Relaxed crystal structures

Cu2MgS3 (Cc), relaxed in r2SCAN:
{"group": "Cc", "cell": {"a": 6.546, "b": 11.339, "c": 6.515, "beta": 109.2}, "sites": [["Mg", "4a", 0, 0.0899, 0], ["Cu", "4a", -0.0017, 0.4197, -0.0049], ["Cu", "4a", 0.0039, 0.7468, -0.003], ["S", "4a", 0.3986, 0.0825, 0.131], ["S", "4a", 0.3657, 0.4076, 0.1069], ["S", "4a", 0.3667, 0.7669, 0.1329]]}

Cu2ZnS3 (Cc), relaxed in r2SCAN:
{"group": "Cc", "cell": {"a": 6.436, "b": 11.091, "c": 6.42, "beta": 109.59}, "sites": [["Zn", "4a", 0, 0.0852, 0], ["Cu", "4a", -0.0031, 0.4177, -0.0021], ["Cu", "4a", 0.0018, 0.7479, -0.0014], ["S", "4a", 0.3828, 0.0829, 0.128], ["S", "4a", 0.3704, 0.4128, 0.1181], ["S", "4a", 0.3717, 0.7559, 0.128]]}

Cu3ZnS3Cl (R3m), relaxed in r2SCAN:
{"group": "R3m", "cell": {"a": 7.584, "c": 8.934}, "sites": [["Zn", "3a", 0, 0, -0.01], ["Cl", "3a", 0, 0, 0.2579], ["Cu", "9b", 0.5127, 0.4873, 0.0087], ["S", "9b", 0.4982, 0.5018, 0.2569]]}

Cu3GaS4 (P-43m), relaxed in r2SCAN:
{"group": "P-43m", "cell": {"a": 5.235}, "sites": [["Ga", "1a", 0, 0, 0], ["Cu", "3c", 0, 0.5, 0.5], ["S", "4e", 0.252, 0.252, 0.252]]}

Cu3BS4 (P-43m), relaxed in r2SCAN:
{"group": "P-43m", "cell": {"a": 5.005}, "sites": [["B", "1a", 0, 0, 0], ["Cu", "3c", 0, 0.5, 0.5], ["S", "4e", 0.2237, 0.2237, 0.2237]]}

Cu12MgAl3S16 (I-43m), relaxed in r2SCAN:
{"group": "I-43m", "cell": {"a": 10.496}, "sites": [["Mg", "2a", 0, 0, 0], ["Al", "6b", 0, 0.5, 0.5], ["Cu", "24g", 0.2514, 0.2514, 0.0017], ["S", "8c", 0.1327, 0.1327, 0.1327], ["S", "24g", 0.1234, 0.1234, 0.6267]]}

Cu12MgAl3S15Cl (R3m), relaxed in r2SCAN:
{"group": "R3m", "cell": {"a": 14.941, "c": 9.043}, "sites": [["Mg", "3a", 0, 0, -0.0056], ["Cl", "3a", 0, 0, 0.2591], ["Al", "9b", 0.1676, -0.1676, 0.3336], ["Cu", "9b", -0.0921, 0.0921, 0.3407], ["Cu", "9b", 0.0847, -0.0847, -0.335], ["Cu", "18c", -0.251, -0.0007, -0.0013], ["S", "9b", 0.0885, -0.0885, -0.088], ["S", "9b", 0.1679, -0.1679, 0.5833], ["S", "9b", 0.2506, -0.2506, 0.253], ["S", "18c", -0.3305, -0.4149, -0.4175]]}

Cu24MgAl7S32 (P-43m), relaxed in r2SCAN:
{"group": "P-43m", "cell": {"a": 10.478}, "sites": [["Mg", "1a", 0, 0, 0], ["Al", "1b", 0.5, 0.5, 0.5], ["Al", "3c", 0, 0.5, 0.5], ["Al", "3d", 0.5, 0, 0], ["Cu", "12i", 0.2514, 0.2514, 0.0013], ["Cu", "12i", 0.7499, 0.7499, 0.5005], ["S", "4e", 0.1327, 0.1327, 0.1327], ["S", "4e", 0.6248, 0.6248, 0.6248], ["S", "12i", 0.1246, 0.1246, 0.6256], ["S", "12i", 0.6236, 0.6236, 0.1259]]}

Cu24MgAl7S32 (Cm), relaxed in r2SCAN:
{"group": "Cm", "cell": {"a": 14.811, "b": 14.82, "c": 10.472, "beta": 90.01}, "sites": [["Cu", "2a", 0, 0, 0], ["Cu", "2a", 0.0008, 0, 0.4977], ["Cu", "2a", 0.2494, 0, 0.5029], ["Cu", "2a", 0.4982, 0, 0.4978], ["Cu", "4b", 0.1228, 0.1222, 0.2546], ["Cu", "4b", 0.1233, 0.3726, 0.7495], ["Cu", "4b", 0.1276, 0.1265, 0.7498], ["Cu", "4b", 0.1284, 0.3734, 0.2551], ["Cu", "4b", 0.2494, 0.2492, 0.004], ["Cu", "4b", 0.2496, 0.2488, 0.5066], ["Cu", "4b", 0.3714, 0.1294, 0.7487], ["Cu", "4b", 0.3732, 0.1223, 0.2553], ["Cu", "4b", 0.3739, 0.3736, 0.2536], ["Cu", "4b", 0.3756, 0.3756, 0.7504], ["Mg", "2a", 0.4985, 0, 0.0018], ["Al", "2a", 0.2461, 0, 0.0016], ["Al", "2a", 0.7497, 0, 0.5022], ["Al", "2a", 0.7523, 0, 0.0011], ["Al", "4b", 0.4995, 0.2535, 0.0027], ["Al", "4b", 0.4996, 0.2502, 0.5019], ["S", "2a", 0.1236, 0, 0.8736], ["S", "2a", 0.1267, 0, 0.38], ["S", "2a", 0.3656, 0, 0.8686], ["S", "2a", 0.3723, 0, 0.3795], ["S", "2a", 0.625, 0, 0.3767], ["S", "2a", 0.6318, 0, 0.8708], ["S", "2a", 0.8745, 0, 0.3769], ["S", "2a", 0.8759, 0, 0.8758], ["S", "4b", 0.0001, 0.3669, 0.1341], ["S", "4b", 0.0011, 0.1244, 0.6256], ["S", "4b", 0.1243, 0.2493, 0.8777], ["S", "4b", 0.1254, 0.2479, 0.3794], ["S", "4b", 0.2484, 0.1237, 0.1287], ["S", "4b", 0.2491, 0.1234, 0.6236], ["S", "4b", 0.2499, 0.3751, 0.6265], ["S", "4b", 0.2506, 0.3756, 0.1261], ["S", "4b", 0.3739, 0.2491, 0.3792], ["S", "4b", 0.3745, 0.2516, 0.8778], ["S", "4b", 0.4979, 0.125, 0.6256], ["S", "4b", 0.4991, 0.3774, 0.1283]]}

Cu24MgAl7S32 (Cmm2), relaxed in r2SCAN:
{"group": "Cmm2", "cell": {"a": 14.776, "b": 14.799, "c": 10.513}, "sites": [["Mg", "2a", 0, 0, 0.4911], ["Al", "2b", 0, 0.5, 0.4896], ["Al", "4d", 0.2511, 0, 0.4927], ["Al", "4e", 0, 0.2501, 0.9895], ["Al", "4c", 0.25, 0.25, 0.9894], ["Cu", "2a", 0, 0, -0.0012], ["Cu", "2b", 0, 0.5, -0.0003], ["Cu", "4d", 0.2499, 0, -0.0007], ["Cu", "4e", 0, 0.2509, 0.4975], ["Cu", "4c", 0.25, 0.25, 0.4992], ["Cu", "8f", 0.1252, 0.1199, 0.2448], ["Cu", "8f", 0.3747, 0.1192, 0.2451], ["Cu", "8f", 0.1261, 0.1305, 0.7452], ["Cu", "8f", 0.3751, 0.1312, 0.745], ["S", "4d", 0.1246, 0, 0.1186], ["S", "4d", 0.3748, 0, 0.1179], ["S", "8f", 0.1245, 0.2495, 0.6172], ["S", "4d", 0.1329, 0, 0.626], ["S", "4d", 0.3768, 0, 0.6194], ["S", "8f", 0.1253, 0.2509, 0.1177], ["S", "4e", 0, 0.1245, 0.8685], ["S", "4e", 0, 0.3759, 0.8691], ["S", "8f", 0.2507, 0.1241, 0.8699], ["S", "4e", 0, 0.1339, 0.3613], ["S", "4e", 0, 0.3752, 0.3675], ["S", "8f", 0.2498, 0.1255, 0.3695]]}
